Relaxed structures from a DFT study of a free-standing (111) film of 4 cation layers cut from rhombohedral (R3) HfO2; indexed on a 5.1 × 5.1 × 5.1 Å cell, bare, faces named by its polarization as cut

They can include metastable forms, forms that only their symmetry keeps from distorting, and reference structures, such as a clean host or a free molecule. Many lattices were held, and may come from another functional. Learned potentials proposed many of the starting structures, and made any amorphous part.

A film (16 Hf and 32 O atoms), relaxed in r2SCAN+rVV10:
48
Lattice="7.1319 0 0 3.5659 6.1764 0 0 0 25.1" pbc="T T F"
O 7.723 5.493 7.018
O 5.369 3.445 7.282
O 8.807 2.924 7.428
O 3.672 5.854 7.467
Hf 3.54 3.739 8.014
Hf 5.331 0.478 8.132
Hf 7.099 3.98 8.121
O 3.611 1.609 8.189
Hf 1.606 0.994 8.253
O 6.899 1.819 8.818
O 9.016 4.902 9.15
O 5.855 5.423 9.152
O 4.049 3.514 9.975
O 1.788 1.577 10.285
O 5.096 0.965 10.384
O 7.192 3.793 10.501
Hf 6.931 1.8 10.954
Hf 5.308 4.835 11.017
Hf 8.714 5.129 11.159
O 3.576 5.873 11.158
Hf 3.503 1.988 11.268
O 6.874 6.037 11.795
O 5.37 2.959 12.07
O 2.297 3.494 12.166
O 7.611 1.58 12.958
O 8.904 5.843 13.266
O 5.08 5.206 13.387
O 3.595 1.842 13.467
Hf 1.694 2.867 14.033
Hf 6.933 6.014 13.958
Hf 5.142 3.202 14.124
O 7.114 3.929 14.107
Hf 7.041 0.058 14.212
O 3.29 4.079 14.776
O 1.825 1.006 15.076
O 5.825 1.556 15.15
O 7.598 5.87 15.922
O 5.311 3.867 16.248
O 8.637 3.217 16.281
O 3.594 6.073 16.394
Hf 3.274 4.076 16.853
Hf 5.351 0.946 17.045
Hf 1.578 1.182 17.102
Hf 7.024 4.359 17.211
O 3.586 2.08 17.458
O 6.951 2.11 17.844
O 8.948 5.203 17.974
O 5.877 5.763 18.082

A film (16 Hf and 32 O atoms), relaxed in r2SCAN+rVV10:
48
Lattice="7.1319 0 0 3.5659 6.1764 0 0 0 25.2" pbc="T T F"
O 7.712 5.495 6.996
O 5.354 3.449 7.261
O 8.793 2.927 7.41
O 3.658 5.856 7.448
Hf 3.525 3.743 7.993
Hf 5.317 0.48 8.11
Hf 7.084 3.984 8.1
Hf 1.593 0.997 8.239
O 3.597 1.611 8.168
O 6.884 1.823 8.795
O 9.003 4.906 9.132
O 5.84 5.424 9.133
O 4.03 3.516 9.957
O 1.775 1.578 10.272
O 5.078 0.964 10.366
O 7.18 3.799 10.482
Hf 6.911 1.805 10.934
Hf 5.289 4.831 11.002
Hf 8.705 5.13 11.141
O 3.559 5.875 11.139
Hf 3.494 1.994 11.253
O 6.859 6.04 11.783
O 5.362 2.962 12.046
O 2.272 3.484 12.152
O 7.534 1.602 12.943
O 5.06 5.163 13.343
O 8.887 5.826 13.272
O 3.609 1.849 13.46
Hf 6.915 5.996 13.919
Hf 1.68 2.851 14.016
Hf 5.138 3.188 14.127
Hf 7.041 0.051 14.216
O 7.128 3.94 14.184
O 3.244 4.087 14.785
O 1.79 0.962 14.901
O 5.798 1.502 15.166
O 7.284 6.024 16.039
O 5.31 3.901 16.16
O 8.681 3.02 16.343
O 3.698 6.091 16.446
Hf 2.075 0.866 16.925
Hf 3.292 4.042 16.855
Hf 5.472 0.947 17.098
Hf 7.018 4.151 17.274
O 3.692 2.077 17.516
O 8.939 5.142 17.858
O 6.663 2.269 17.982
O 5.908 5.545 18.204

A film (16 Hf and 32 O atoms), relaxed in r2SCAN+rVV10:
48
Lattice="7.1319 0 0 3.5659 6.1764 0 0 0 25.2" pbc="T T F"
O 7.746 5.515 7.015
O 5.383 3.483 7.281
O 8.819 2.947 7.424
O 3.686 5.878 7.477
Hf 3.554 3.761 8.017
Hf 5.344 0.499 8.141
Hf 7.115 4.007 8.117
Hf 1.619 1.022 8.249
O 3.626 1.633 8.177
O 6.911 1.848 8.819
O 9.02 4.921 9.157
O 5.882 5.455 9.155
O 4.067 3.535 9.976
O 1.803 1.608 10.278
O 5.103 0.992 10.389
O 7.202 3.818 10.525
Hf 6.946 1.819 10.959
Hf 5.325 4.871 11.011
O 3.588 5.897 11.14
Hf 8.723 5.157 11.171
Hf 3.504 2.013 11.279
O 6.888 6.074 11.816
O 5.368 2.979 12.069
O 2.323 3.531 12.182
O 7.66 1.593 12.944
O 8.916 5.879 13.267
O 5.097 5.25 13.372
O 3.59 1.875 13.512
Hf 1.686 2.863 14.048
Hf 6.97 6.039 14
Hf 5.119 3.277 14.074
O 7.104 3.981 14.137
Hf 7.049 0.051 14.242
O 3.314 4.132 14.793
O 5.928 1.646 14.995
O 1.806 0.951 15.112
O 7.703 5.966 15.996
O 8.595 3.21 16.173
O 5.247 3.554 16.415
O 10.555 6.126 16.472
Hf 5.35 1.426 16.878
Hf 3.169 4.08 16.912
Hf 1.538 1.168 17.136
Hf 7.13 4.409 17.284
O 3.443 2.076 17.522
O 6.99 2.172 17.893
O 5.777 5.7 18.017
O 8.877 4.767 18.185

A film (16 Hf and 32 O atoms), relaxed in r2SCAN+rVV10:
48
Lattice="7.1319 0 0 3.5659 6.1764 0 0 0 24.5" pbc="T T F"
O 0.13 0.054 7.014
O 5.479 3.141 7.012
O 8.841 3.026 7.181
O 7.057 6.116 7.182
Hf 1.768 1.002 7.847
Hf 7.117 4.09 7.848
Hf 5.379 1.031 7.92
Hf 3.595 4.119 7.92
O 3.722 2.132 8.537
O 9.069 5.218 8.534
O 7.025 1.979 8.725
O 5.243 5.064 8.724
O 1.907 1.08 9.924
O 7.256 4.171 9.926
O 5.208 0.929 10.132
O 3.425 4.019 10.133
Hf 3.544 2.028 10.763
Hf 7.128 2.039 10.789
Hf 5.345 5.127 10.789
Hf 8.893 5.116 10.763
O 0.118 0.051 11.401
O 5.465 3.137 11.398
O 8.764 2.981 11.629
O 6.98 6.072 11.63
O 3.66 2.096 12.872
O 9.009 5.181 12.87
O 6.957 1.941 13.102
O 5.174 5.027 13.1
Hf 5.295 3.039 13.711
Hf 8.879 3.05 13.738
Hf 7.096 6.138 13.738
Hf 10.644 6.127 13.711
O 1.866 1.059 14.367
O 7.215 4.149 14.369
O 5.169 0.905 14.575
O 3.385 3.996 14.577
O 0.05 0.011 15.777
O 5.399 3.097 15.776
O 8.701 2.947 15.965
O 6.919 6.036 15.966
Hf 1.694 0.961 16.581
Hf 7.042 4.049 16.581
Hf 5.307 0.987 16.653
Hf 3.523 4.075 16.653
O 3.583 2.051 17.32
O 8.932 5.138 17.319
O 6.946 1.933 17.488
O 5.164 5.019 17.487
